Relaxed structures from a DFT study of these cases:
- the reaction [C3H8Si]H* + RuO4 → [C3H8Si]ORuO2(OH)* at a full inhibitor layer of (dimethylamino)trimethylsilane (bound by SiMe3(NMe2) + H* → SiC3H9* + C2H7N; 2.8 per nm²), less one molecule per cell, on amorphous SiO2 with 4.1 OH per nm²
- RuO4 adsorbed on a full inhibitor layer of (dimethylamino)trimethylsilane (bound by SiMe3(NMe2) + H* → SiC3H9* + C2H7N; 2.8 per nm²), less one molecule per cell, on amorphous SiO2 with 4.1 OH per nm²
- the reaction O-H* + RuO4 → O-RuO3(OH)* at a full inhibitor layer of (dimethylamino)trimethylsilane (bound by SiMe3(NMe2) + H* → SiC3H9* + C2H7N; 2.8 per nm²), less one molecule per cell, on amorphous SiO2 with 4.1 OH per nm²
- the reaction O-H* + RuO4 → O-RuO3(OH)* at a full inhibitor layer of (dimethylamino)trimethylsilane (bound by SiMe3(NMe2) + H* → SiC3H9* + C2H7N; 2.8 per nm²) on amorphous SiO2 with 4.1 OH per nm²
- RuO4 adsorbed on a full inhibitor layer of (dimethylamino)trimethylsilane (bound by SiMe3(NMe2) + H* → SiC3H9* + C2H7N; 2.8 per nm²) on amorphous SiO2 with 4.1 OH per nm²
- the reaction [C3H8Si]H* + RuO4 → [C3H8Si]ORuO2(OH)* at a full inhibitor layer of (dimethylamino)trimethylsilane (bound by SiMe3(NMe2) + H* → SiC3H9* + C2H7N; 2.8 per nm²) on amorphous SiO2 with 4.1 OH per nm²

They can include metastable forms and reference structures, such as a clean host or a free molecule. Learned potentials proposed many of the starting structures, and made any amorphous part.

A slab (C12H44O64RuSi33), relaxed in r2SCAN+rVV10 with the first 34 atoms held:
154
Lattice="12.0481 0 0 -0.1842 12.0409 0 0 0 27.5" pbc="T T F"
H 6.495 8.504 6
H 1.397 2.37 6.221
H 5.891 4.253 6.189
H 11.44 11.547 6.235
O 0.269 11.591 6.618
O 0.771 2.226 6.933
O 8.161 3.645 7.092
H 10.633 4.226 7.212
Si 6.606 3.958 7.436
Si 6.571 8.685 7.449
Si 0.771 0.764 7.654
O 7.192 10.182 7.743
H 2.94 4.14 7.884
Si 9.444 3.98 8.027
O 5.941 2.668 8.148
O 7.549 7.546 8.092
O 5.076 8.57 8.086
O 2.237 0.405 8.21
O 6.488 5.182 8.481
O 9.145 0.083 8.704
O 11.695 0.874 8.784
O 9.067 5.368 8.81
O 3.884 10.753 8.875
O 9.703 2.679 8.951
Si 7.654 6.183 8.968
Si 7.948 10.878 9
Si 3.326 0.06 9.347
Si 10.2 1.178 9.301
Si 4.285 9.267 9.312
O 8.806 9.659 9.647
O 2.968 8.441 9.835
O 6.863 11.426 10.101
O 5.329 9.28 10.562
O 2.308 11.819 10.685
Si 3.013 4.301 9.329
O 3.036 5.897 9.45
O 4.473 1.161 9.664
Si 5.358 2.516 9.655
O 4.376 3.74 9.993
O 1.802 3.612 10.16
O 7.332 6.404 10.537
Si 2.858 7.018 10.569
O 6.558 2.648 10.742
O 10.34 1.087 10.909
Si 9.229 9.477 11.207
O 1.41 6.765 11.258
O 10.707 10.018 11.506
O 11.75 3.248 11.572
O 4.139 7.032 11.579
Si 1.315 3.317 11.68
O 9.03 7.958 11.69
Si 7.126 11.469 11.722
O 9.067 3.172 11.763
Si 10.468 2.343 11.939
Si 7.614 2.466 11.949
Si 4.979 8.398 11.912
Si 7.688 7.081 11.952
Si 2.005 0.292 12.13
O 7.894 0.882 12.063
O 8.23 10.375 12.093
O 1.988 1.926 12.219
O 0.323 11.83 12.392
O 6.436 7.997 12.46
O 1.711 4.577 12.654
Si 1.176 6.125 12.737
Si 11.397 10.63 12.837
O 5.959 11.196 12.818
O 4.013 9.243 12.886
O 7.979 6.058 13.165
O 2.775 11.602 13.215
O 11.716 6.137 13.334
O 10.716 1.836 13.446
O 7.074 2.898 13.416
O 0.204 9.382 13.413
O 1.958 7.209 13.677
Si 3.372 10.28 13.947
O 10.332 11.291 13.889
Si 1.162 8.473 14.36
Si 10.209 0.739 14.527
H 5.07 4.737 14.541
Si 5.93 11.347 14.457
Si 8.257 6.577 14.7
O 9.754 7.21 14.73
O 6.1 0.882 14.795
O 8.66 1.155 14.798
Si 7.274 1.981 14.755
Si 11.226 6.572 14.847
H 7.237 8.6 14.843
O 2.292 9.5 14.878
H 1.612 0.196 15.036
O 4.511 10.775 14.954
O 7.179 7.687 15.156
O 7.081 10.554 15.271
O 0.176 7.749 15.417
H 7.999 4.476 15.618
C 5.008 5.029 15.594
H 4.17 2.061 15.746
H 5.508 5.991 15.707
H 1.744 1.771 15.791
H 3.948 5.174 15.828
O 11.298 5.307 15.82
O 8.181 5.408 15.794
O 10.932 0.853 15.948
C 1.659 0.703 16
O 7.07 2.987 16.004
H 11.524 9.979 16.228
H 2.564 0.357 16.501
H 9.371 9.164 16.598
Si 5.724 3.714 16.695
C 4.365 2.403 16.771
Si 0.11 0.285 16.924
Si 7.238 10.407 16.963
H 3.417 2.854 17.089
H 1.326 3.59 17.15
C 11.847 10.488 17.136
H 5.349 8.842 17.192
H 10.184 2.91 17.312
C 8.575 9.177 17.343
H 8.839 0.377 17.361
H 1.818 5.269 17.441
H 8.163 8.17 17.409
H 0.779 10.091 17.415
H 7.122 0.777 17.519
O 4.696 1.219 17.498
Si 11.416 5.06 17.463
H 4.797 10.487 17.493
C 7.873 0.008 17.708
C 1.122 4.482 17.747
C 5.624 9.793 17.655
H 9.146 4.249 17.807
C 10.133 3.806 17.934
H 11.146 10.22 17.927
H 10.134 7.057 18.149
H 11.859 7.419 18.097
H 6.973 5.052 18.325
H 9.024 9.427 18.308
C 6.205 4.278 18.389
C 11.126 6.657 18.369
C 12.018 1.068 18.6
H 0.205 2.129 18.619
H 5.731 9.625 18.731
H 1.312 4.245 18.797
H 7.746 11.919 18.793
H 3.48 3.031 18.874
H 5.351 4.703 18.922
H 11.008 0.938 18.999
H 6.598 3.452 18.987
H 10.235 3.498 18.977
O 2.847 11.644 19.166
H 0.664 0.558 19.274
Ru 4.231 0.779 19.257
H 11.187 6.498 19.449
O 3.409 2.427 19.625
O 5.652 0.705 20.147

A slab (C12H44O64RuSi33), relaxed in r2SCAN+rVV10 with the first 34 atoms held:
154
Lattice="12.0481 0 0 -0.1842 12.0409 0 0 0 27.5" pbc="T T F"
H 6.495 8.504 6
H 1.397 2.37 6.221
H 5.891 4.253 6.189
H 11.44 11.547 6.235
O 0.269 11.591 6.618
O 0.771 2.226 6.933
O 8.161 3.645 7.092
H 10.633 4.226 7.212
Si 6.606 3.958 7.436
Si 6.571 8.685 7.449
Si 0.771 0.764 7.654
O 7.192 10.182 7.743
H 2.94 4.14 7.884
Si 9.444 3.98 8.027
O 5.941 2.668 8.148
O 7.549 7.546 8.092
O 5.076 8.57 8.086
O 2.237 0.405 8.21
O 6.488 5.182 8.481
O 9.145 0.083 8.704
O 11.695 0.874 8.784
O 9.067 5.368 8.81
O 3.884 10.753 8.875
O 9.703 2.679 8.951
Si 7.654 6.183 8.968
Si 7.948 10.878 9
Si 3.326 0.06 9.347
Si 10.2 1.178 9.301
Si 4.285 9.267 9.312
O 8.806 9.659 9.647
O 2.968 8.441 9.835
O 6.863 11.426 10.101
O 5.329 9.28 10.562
O 2.308 11.819 10.685
Si 3.012 4.3 9.329
O 3.03 5.897 9.451
O 4.473 1.161 9.665
Si 5.358 2.517 9.656
O 4.375 3.742 9.992
O 1.8 3.607 10.158
O 7.33 6.409 10.535
Si 2.857 7.019 10.57
O 6.556 2.647 10.746
O 10.339 1.086 10.909
Si 9.232 9.478 11.206
O 1.409 6.771 11.26
O 10.709 10.022 11.504
O 11.748 3.246 11.573
O 4.142 7.03 11.577
Si 1.314 3.316 11.679
O 9.034 7.958 11.689
Si 7.125 11.466 11.723
O 9.064 3.171 11.765
Si 10.466 2.342 11.94
Si 4.98 8.396 11.911
Si 7.612 2.464 11.953
Si 7.69 7.082 11.95
Si 2.007 0.292 12.131
O 7.89 0.88 12.066
O 8.232 10.375 12.092
O 1.989 1.926 12.22
O 0.325 11.83 12.396
O 6.437 7.997 12.463
O 1.711 4.578 12.651
Si 1.175 6.125 12.737
Si 11.397 10.629 12.838
O 5.961 11.188 12.821
O 4.011 9.24 12.883
O 7.985 6.05 13.155
O 2.78 11.602 13.214
O 11.716 6.134 13.336
O 10.715 1.834 13.445
O 7.071 2.891 13.421
O 0.203 9.379 13.41
O 1.959 7.207 13.678
Si 3.372 10.277 13.945
O 10.333 11.29 13.891
Si 1.161 8.472 14.359
Si 10.211 0.739 14.529
Si 5.933 11.333 14.461
H 4.962 4.678 14.583
Si 8.267 6.544 14.697
O 9.754 7.2 14.737
O 6.104 0.868 14.804
O 8.661 1.151 14.805
Si 7.273 1.973 14.759
Si 11.229 6.568 14.851
H 7.208 8.543 14.852
O 2.29 9.5 14.875
O 4.511 10.766 14.954
H 1.648 0.173 15.058
O 7.17 7.631 15.171
O 7.079 10.533 15.276
O 0.174 7.751 15.418
H 7.939 4.445 15.619
C 4.991 5.006 15.627
H 5.542 5.946 15.672
H 1.754 1.749 15.82
H 4.175 2.024 15.788
O 11.317 5.304 15.825
O 8.244 5.351 15.764
O 10.94 0.857 15.946
H 3.96 5.213 15.93
C 1.669 0.679 16.024
O 7.059 2.979 16.008
H 11.497 9.974 16.216
H 2.565 0.339 16.547
H 9.347 9.109 16.621
Si 5.717 3.694 16.722
C 4.363 2.378 16.809
Si 0.107 0.27 16.928
Si 7.233 10.39 16.969
H 3.409 2.829 17.115
H 1.347 3.6 17.142
C 11.809 10.476 17.132
H 5.312 8.861 17.222
H 8.865 0.347 17.348
H 10.205 2.893 17.317
H 8.113 8.136 17.42
C 8.545 9.135 17.359
H 0.725 10.057 17.433
H 7.154 0.764 17.527
Si 11.425 5.05 17.468
H 1.828 5.273 17.479
H 4.796 10.524 17.491
O 4.691 1.202 17.551
C 5.606 9.816 17.666
C 7.715 12.029 17.707
H 9.159 4.227 17.805
C 1.133 4.476 17.759
C 10.148 3.79 17.937
H 11.084 10.221 17.906
H 11.845 7.418 18.092
H 10.126 7.03 18.178
H 6.978 5.06 18.31
H 8.988 9.376 18.328
C 6.233 4.268 18.402
C 11.128 6.645 18.377
C -0.015 1.049 18.607
H 0.232 2.108 18.624
H 5.709 9.667 18.746
H 1.31 4.216 18.806
H 7.785 11.897 18.791
H 3.453 3.03 18.877
H 11.028 0.928 19.019
H 6.668 3.452 18.986
H 10.251 3.487 18.982
H 5.387 4.672 18.964
H 0.684 0.531 19.269
Ru 4.282 0.821 19.337
O 2.922 11.661 19.324
H 11.212 6.487 19.456
O 3.439 2.466 19.663
O 5.729 0.808 20.189

A slab (C9H36O64RuSi32), relaxed in r2SCAN+rVV10 with the first 34 atoms held:
142
Lattice="12.0481 0 0 -0.1842 12.0409 0 0 0 27.5" pbc="T T F"
H 6.495 8.504 6
H 1.397 2.37 6.221
H 5.891 4.253 6.189
H 11.44 11.547 6.235
O 0.269 11.591 6.618
O 0.771 2.226 6.933
O 8.161 3.645 7.092
H 10.633 4.226 7.212
Si 6.606 3.958 7.436
Si 6.571 8.685 7.449
Si 0.771 0.764 7.654
O 7.192 10.182 7.743
H 2.94 4.14 7.884
Si 9.444 3.98 8.027
O 5.941 2.668 8.148
O 7.549 7.546 8.092
O 5.076 8.57 8.086
O 2.237 0.405 8.21
O 6.488 5.182 8.481
O 9.145 0.083 8.704
O 11.695 0.874 8.784
O 9.067 5.368 8.81
O 3.884 10.753 8.875
O 9.703 2.679 8.951
Si 7.654 6.183 8.968
Si 7.948 10.878 9
Si 3.326 0.06 9.347
Si 10.2 1.178 9.301
Si 4.285 9.267 9.312
O 8.806 9.659 9.647
O 2.968 8.441 9.835
O 6.863 11.426 10.101
O 5.329 9.28 10.562
O 2.308 11.819 10.685
Si 3.015 4.304 9.326
O 3.044 5.9 9.449
O 4.471 1.161 9.661
Si 5.355 2.515 9.655
O 4.374 3.74 9.991
O 1.797 3.618 10.148
O 7.295 6.453 10.518
Si 2.861 7.019 10.568
O 6.544 2.639 10.753
O 10.339 1.101 10.907
Si 9.213 9.48 11.211
O 1.413 6.772 11.255
O 10.693 10.021 11.493
O 11.74 3.28 11.55
O 4.138 7.037 11.584
O 9.043 3.188 11.742
Si 1.308 3.328 11.668
O 9.008 7.964 11.708
Si 7.115 11.475 11.719
Si 10.454 2.378 11.913
Si 7.67 7.081 11.947
Si 4.97 8.405 11.919
Si 7.602 2.465 11.96
Si 2.001 0.297 12.132
O 7.897 0.881 12.07
O 8.207 10.371 12.09
O 1.973 1.931 12.2
O 0.318 11.831 12.379
O 6.408 7.964 12.531
O 1.718 4.584 12.642
Si 1.183 6.13 12.733
Si 11.375 10.646 12.822
O 5.921 11.208 12.784
O 3.987 9.257 12.873
O 7.977 5.956 13.057
O 11.725 6.132 13.331
O 2.756 11.632 13.255
O 10.696 1.887 13.421
O 7.068 2.881 13.432
O 0.163 9.393 13.415
O 1.941 7.23 13.679
O 10.293 11.326 13.837
Si 3.359 10.289 13.953
Si 1.125 8.489 14.353
Si 5.936 11.323 14.429
Si 10.212 0.771 14.488
H 4.319 3.459 14.575
Si 8.35 6.152 14.632
O 9.712 7.03 14.724
O 6.085 0.853 14.794
O 8.667 1.162 14.82
Si 7.258 1.955 14.767
H 5.173 4.998 14.759
Si 11.243 6.535 14.858
H 6.564 7.472 14.862
O 2.258 9.519 14.87
H 1.931 1.845 14.972
O 4.53 10.726 14.958
H 0.772 3.177 15.142
O 7.143 10.556 15.152
C 4.6 4.236 15.292
O 8.733 4.776 15.383
O 7.118 6.887 15.389
O 0.14 7.754 15.41
H 3.674 4.698 15.645
C 1.359 2.437 15.69
H 8.051 4.157 15.719
O 11.029 0.863 15.85
H 10.58 4.772 15.93
O 11.398 5.292 15.876
O 7.018 2.917 16.05
O 4.014 7.432 16.194
H 2.073 2.991 16.304
H 9.328 8.648 16.309
H 10.04 10.261 16.319
H 1.35 11.302 16.534
Si 5.576 3.525 16.708
Si 0.267 1.38 16.759
C 9.299 9.619 16.8
Si 7.608 10.368 16.758
H 4.38 1.35 16.876
H 6.277 8.311 17.16
H 8.64 0.611 17.329
C 0.974 11.905 17.364
H 6.886 0.516 17.533
H 6.5 5.701 17.474
H 5.346 9.775 17.527
C 4.644 2.16 17.56
Ru 3.149 7.237 17.627
C 6.332 9.307 17.6
C 7.636 12.007 17.648
O 2.474 5.692 17.656
O 1.939 8.4 17.718
H 11.106 3.254 17.84
H 9.605 9.483 17.841
C 6.133 4.789 17.948
H 2.016 0.135 17.986
H 3.716 2.571 17.969
H 0.317 11.268 17.961
C 11.617 2.352 18.183
H 5.21 1.743 18.395
H 6.937 4.376 18.563
H 5.319 5.058 18.624
H 6.569 9.196 18.661
H 7.764 11.808 18.717
H 10.906 1.753 18.756
H 0.364 2.67 18.863
O 4.186 7.416 18.939

A slab (C9H36O64RuSi32), relaxed in r2SCAN+rVV10 with the first 34 atoms held:
142
Lattice="12.0481 0 0 -0.1842 12.0409 0 0 0 27.5" pbc="T T F"
H 6.495 8.504 6
H 1.397 2.37 6.221
H 5.891 4.253 6.189
H 11.44 11.547 6.235
O 0.269 11.591 6.618
O 0.771 2.226 6.933
O 8.161 3.645 7.092
H 10.633 4.226 7.212
Si 6.606 3.958 7.436
Si 6.571 8.685 7.449
Si 0.771 0.764 7.654
O 7.192 10.182 7.743
H 2.94 4.14 7.884
Si 9.444 3.98 8.027
O 5.941 2.668 8.148
O 7.549 7.546 8.092
O 5.076 8.57 8.086
O 2.237 0.405 8.21
O 6.488 5.182 8.481
O 9.145 0.083 8.704
O 11.695 0.874 8.784
O 9.067 5.368 8.81
O 3.884 10.753 8.875
O 9.703 2.679 8.951
Si 7.654 6.183 8.968
Si 7.948 10.878 9
Si 3.326 0.06 9.347
Si 10.2 1.178 9.301
Si 4.285 9.267 9.312
O 8.806 9.659 9.647
O 2.968 8.441 9.835
O 6.863 11.426 10.101
O 5.329 9.28 10.562
O 2.308 11.819 10.685
Si 3.011 4.303 9.327
O 3.032 5.898 9.455
O 4.471 1.161 9.661
Si 5.356 2.516 9.657
O 4.371 3.74 9.99
O 1.792 3.618 10.148
O 7.307 6.458 10.52
Si 2.86 7.021 10.572
O 6.54 2.638 10.761
O 10.34 1.103 10.908
Si 9.221 9.483 11.206
O 1.415 6.781 11.271
O 10.699 10.04 11.464
O 11.739 3.279 11.565
O 4.142 7.034 11.582
Si 1.308 3.329 11.67
O 9.026 7.969 11.71
Si 7.116 11.468 11.719
O 9.037 3.182 11.752
Si 10.45 2.376 11.92
Si 4.979 8.401 11.918
Si 7.596 2.459 11.971
Si 7.69 7.081 11.952
Si 2.009 0.303 12.132
O 7.893 0.875 12.073
O 8.211 10.367 12.089
O 1.981 1.937 12.201
O 0.327 11.84 12.387
O 6.417 7.957 12.531
O 1.727 4.585 12.643
Si 1.189 6.129 12.745
Si 11.378 10.65 12.799
O 5.923 11.187 12.782
O 3.986 9.25 12.869
O 8.019 5.96 13.052
O 2.777 11.643 13.248
O 10.693 1.87 13.423
O 7.058 2.86 13.446
O 11.739 6.116 13.361
O 0.17 9.384 13.366
O 1.943 7.23 13.697
O 10.288 11.307 13.817
Si 3.364 10.293 13.942
Si 1.122 8.508 14.332
Si 5.941 11.297 14.427
Si 10.21 0.747 14.481
H 4.309 3.453 14.601
Si 8.379 6.074 14.641
O 6.089 0.824 14.794
O 8.668 1.135 14.827
Si 7.259 1.931 14.777
H 5.176 4.982 14.809
O 9.749 6.937 14.801
Si 11.293 6.52 14.899
H 6.627 7.435 14.854
O 2.245 9.543 14.854
H 0.75 3.129 15.037
O 4.533 10.707 14.958
H 1.942 1.817 15.063
O 7.14 10.518 15.151
C 4.596 4.216 15.33
O 8.73 4.671 15.32
O 7.147 6.828 15.391
O 0.137 7.807 15.412
C 1.318 2.462 15.688
H 8.055 4.104 15.734
H 3.672 4.679 15.687
O 11.05 0.798 15.833
O 11.561 5.303 15.928
O 7 2.859 16.079
O 3.976 7.461 16.149
H 1.99 3.081 16.287
H 9.333 8.63 16.266
H 10.026 10.251 16.34
H 0.303 5.369 16.475
Si 5.571 3.477 16.734
Si 0.174 1.481 16.78
C 9.291 9.582 16.792
Si 7.595 10.317 16.757
H 4.358 1.311 16.878
H 1.37 11.471 16.854
H 6.255 8.254 17.119
H 8.596 0.565 17.342
O 2.1 5.885 17.398
H 10.787 3.345 17.499
H 6.547 5.623 17.502
Ru 3.025 7.3 17.527
H 5.338 9.718 17.537
C 1.074 0.072 17.598
H 6.845 0.445 17.554
C 4.615 2.117 17.569
C 6.32 9.238 17.585
O 2.019 8.635 17.676
C 7.604 11.948 17.662
H 9.593 9.411 17.83
H 3.682 2.528 17.965
C 11.367 2.576 18.015
C 6.135 4.731 17.98
H 0.205 11.49 18.178
H 1.854 0.433 18.274
H 5.165 1.692 18.411
H 10.688 1.999 18.648
H 6.908 4.298 18.621
H 5.313 5.043 18.628
H 6.572 9.096 18.639
H 0.036 3.078 18.67
H 7.74 11.743 18.728
O 4.02 7.202 18.878

A slab (C9H36O64RuSi32), relaxed in r2SCAN+rVV10 with the first 34 atoms held:
142
Lattice="12.0481 0 0 -0.1842 12.0409 0 0 0 27.5" pbc="T T F"
H 6.495 8.504 6
H 1.397 2.37 6.221
H 5.891 4.253 6.189
H 11.44 11.547 6.235
O 0.269 11.591 6.618
O 0.771 2.226 6.933
O 8.161 3.645 7.092
H 10.633 4.226 7.212
Si 6.606 3.958 7.436
Si 6.571 8.685 7.449
Si 0.771 0.764 7.654
O 7.192 10.182 7.743
H 2.94 4.14 7.884
Si 9.444 3.98 8.027
O 5.941 2.668 8.148
O 7.549 7.546 8.092
O 5.076 8.57 8.086
O 2.237 0.405 8.21
O 6.488 5.182 8.481
O 9.145 0.083 8.704
O 11.695 0.874 8.784
O 9.067 5.368 8.81
O 3.884 10.753 8.875
O 9.703 2.679 8.951
Si 7.654 6.183 8.968
Si 7.948 10.878 9
Si 3.326 0.06 9.347
Si 10.2 1.178 9.301
Si 4.285 9.267 9.312
O 8.806 9.659 9.647
O 2.968 8.441 9.835
O 6.863 11.426 10.101
O 5.329 9.28 10.562
O 2.308 11.819 10.685
Si 3.015 4.304 9.327
O 3.05 5.9 9.446
O 4.473 1.159 9.662
Si 5.357 2.514 9.657
O 4.372 3.737 9.994
O 1.792 3.625 10.148
O 7.291 6.454 10.516
Si 2.862 7.018 10.565
O 6.542 2.638 10.762
O 10.336 1.099 10.908
O 1.412 6.768 11.247
Si 9.212 9.48 11.212
O 10.691 10.023 11.496
O 11.737 3.275 11.557
O 4.138 7.037 11.584
O 9.042 3.186 11.749
Si 1.305 3.329 11.668
O 9.011 7.962 11.707
Si 7.113 11.475 11.72
Si 10.451 2.372 11.919
Si 7.675 7.077 11.945
Si 4.972 8.405 11.92
Si 7.601 2.463 11.969
Si 1.997 0.3 12.129
O 7.898 0.879 12.074
O 8.201 10.366 12.093
O 1.977 1.935 12.197
O 0.311 11.842 12.373
O 6.411 7.957 12.533
O 1.712 4.586 12.645
Si 1.179 6.133 12.727
Si 11.38 10.647 12.822
O 5.913 11.215 12.781
O 3.991 9.256 12.88
O 7.992 5.943 13.043
O 11.72 6.142 13.324
O 2.747 11.63 13.252
O 10.691 1.877 13.428
O 7.071 2.875 13.445
O 0.187 9.4 13.401
O 1.94 7.233 13.667
O 10.301 11.316 13.849
Si 3.354 10.293 13.953
Si 1.137 8.491 14.351
Si 5.929 11.322 14.427
Si 10.212 0.76 14.499
H 4.29 3.434 14.637
Si 8.355 6.131 14.621
O 9.709 7.023 14.724
O 6.087 0.849 14.806
O 8.666 1.147 14.834
Si 7.261 1.949 14.782
H 5.157 4.97 14.786
H 6.606 7.485 14.828
H 1.91 1.713 14.935
Si 11.245 6.549 14.85
O 2.263 9.52 14.876
O 4.518 10.743 14.957
O 7.12 10.523 15.144
H 0.881 3.139 15.174
C 4.593 4.216 15.339
O 8.75 4.76 15.375
O 7.11 6.86 15.362
O 0.124 7.779 15.4
C 1.417 2.335 15.686
H 8.07 4.144 15.723
H 3.678 4.69 15.705
O 11.026 0.858 15.864
H 10.639 4.763 15.935
O 11.436 5.314 15.878
O 7.029 2.91 16.068
H 2.198 2.801 16.29
H 9.274 8.608 16.315
H 9.946 10.234 16.431
O 2.791 7.018 16.539
H 1.297 11.23 16.598
Si 5.596 3.522 16.744
Si 0.276 1.347 16.77
Si 7.507 10.287 16.767
C 9.203 9.552 16.852
H 4.426 1.338 16.965
H 6.155 8.215 17.088
H 8.51 0.529 17.356
H 5.206 9.672 17.424
C 0.928 11.856 17.414
H 6.609 5.673 17.455
C 6.191 9.21 17.532
H 6.757 0.415 17.557
C 4.687 2.164 17.63
C 7.512 11.916 17.674
H 11.208 3.302 17.813
H 9.473 9.371 17.896
H 1.968 0.074 18.042
H 3.76 2.572 18.042
O 2.233 4.789 18.04
C 6.153 4.816 17.952
Ru 2.214 6.475 18.024
H 0.241 11.253 18.014
C 11.662 2.375 18.172
O 0.652 7.035 18.274
H 5.269 1.77 18.466
H 5.307 5.183 18.54
H 6.387 9.089 18.601
H 10.908 1.824 18.738
H 6.877 4.397 18.655
H 7.641 11.717 18.742
H 0.416 2.653 18.86
O 3.213 7.054 19.248

A slab (C9H36O64RuSi32), relaxed in r2SCAN+rVV10 with the first 34 atoms held:
142
Lattice="12.0481 0 0 -0.1842 12.0409 0 0 0 27.5" pbc="T T F"
H 6.495 8.504 6
H 1.397 2.37 6.221
H 5.891 4.253 6.189
H 11.44 11.547 6.235
O 0.269 11.591 6.618
O 0.771 2.226 6.933
O 8.161 3.645 7.092
H 10.633 4.226 7.212
Si 6.606 3.958 7.436
Si 6.571 8.685 7.449
Si 0.771 0.764 7.654
O 7.192 10.182 7.743
H 2.94 4.14 7.884
Si 9.444 3.98 8.027
O 5.941 2.668 8.148
O 7.549 7.546 8.092
O 5.076 8.57 8.086
O 2.237 0.405 8.21
O 6.488 5.182 8.481
O 9.145 0.083 8.704
O 11.695 0.874 8.784
O 9.067 5.368 8.81
O 3.884 10.753 8.875
O 9.703 2.679 8.951
Si 7.654 6.183 8.968
Si 7.948 10.878 9
Si 3.326 0.06 9.347
Si 10.2 1.178 9.301
Si 4.285 9.267 9.312
O 8.806 9.659 9.647
O 2.968 8.441 9.835
O 6.863 11.426 10.101
O 5.329 9.28 10.562
O 2.308 11.819 10.685
Si 3.004 4.305 9.331
O 3.005 5.9 9.475
O 4.47 1.164 9.663
Si 5.355 2.52 9.658
O 4.371 3.747 9.986
O 1.791 3.612 10.155
O 7.299 6.46 10.516
Si 2.846 7.027 10.59
O 6.543 2.649 10.76
O 10.339 1.1 10.907
Si 9.226 9.487 11.205
O 1.411 6.79 11.317
O 10.708 10.032 11.457
O 11.748 3.265 11.582
O 4.138 7.04 11.589
Si 1.316 3.328 11.681
O 9.025 7.971 11.706
Si 7.122 11.473 11.718
O 9.051 3.181 11.76
Si 10.458 2.361 11.932
Si 7.685 7.089 11.94
Si 4.978 8.406 11.918
Si 7.604 2.464 11.966
Si 2.012 0.31 12.129
O 7.898 0.881 12.062
O 8.221 10.376 12.089
O 2.006 1.943 12.21
O 0.314 11.88 12.357
O 6.42 7.966 12.527
O 1.732 4.581 12.656
Si 1.193 6.119 12.791
Si 11.411 10.654 12.776
O 5.934 11.2 12.787
O 3.994 9.261 12.869
O 8.011 5.961 13.04
O 0.281 9.422 13.287
O 2.759 11.638 13.252
O 10.697 1.847 13.434
O 7.073 2.865 13.445
O 11.748 6.081 13.436
O 1.945 7.216 13.742
O 10.322 11.28 13.819
Si 3.372 10.301 13.946
Si 1.149 8.532 14.326
Si 5.95 11.307 14.433
Si 10.212 0.716 14.486
Si 8.352 6.152 14.62
H 4.234 3.469 14.738
O 6.093 0.834 14.808
O 8.664 1.112 14.806
Si 7.268 1.93 14.774
H 5.147 4.982 14.848
O 9.713 7.018 14.77
H 6.649 7.567 14.827
H 1.581 2.027 14.931
Si 11.262 6.603 14.924
O 2.287 9.528 14.872
O 4.539 10.727 14.955
O 7.14 10.51 15.155
O 7.109 6.9 15.347
C 4.592 4.24 15.427
O 8.698 4.767 15.368
O 0.061 7.935 15.356
H 0.619 3.343 15.62
H 8.002 4.136 15.662
H 3.712 4.737 15.846
O 11 0.769 15.865
C 1.217 2.462 15.867
O 11.533 5.476 16.041
O 7.044 2.894 16.058
H 9.947 10.034 16.285
H 1.562 11.359 16.256
H 2.09 2.796 16.431
H 9.188 8.464 16.541
Si 0.234 1.202 16.819
Si 5.639 3.518 16.784
H 9.731 4.824 16.802
Si 7.535 10.293 16.78
C 9.204 9.498 16.881
H 4.454 1.343 16.993
H 6.118 8.273 17.115
C 1.076 11.733 17.157
H 8.629 0.508 17.348
H 6.869 0.475 17.517
H 6.729 5.632 17.474
H 5.23 9.755 17.502
C 6.202 9.26 17.57
H 0.469 10.921 17.566
C 4.731 2.156 17.667
C 7.597 11.936 17.658
O 9.916 4.874 17.771
O 1.022 4.683 17.94
O -0.1 7.231 17.933
H 9.543 9.508 17.921
H 1.863 11.959 17.882
C 6.25 4.793 17.982
Ru 11.653 5.582 18.044
H 3.81 2.566 18.093
H 10.801 2.595 18.254
C 11.551 1.818 18.414
H 5.314 1.743 18.492
H 5.416 5.194 18.564
H 6.43 9.116 18.63
H 6.971 4.361 18.68
H 7.697 11.748 18.732
H 11.053 0.989 18.926
H 0.267 2.211 19.089
O 11.212 5.392 19.664
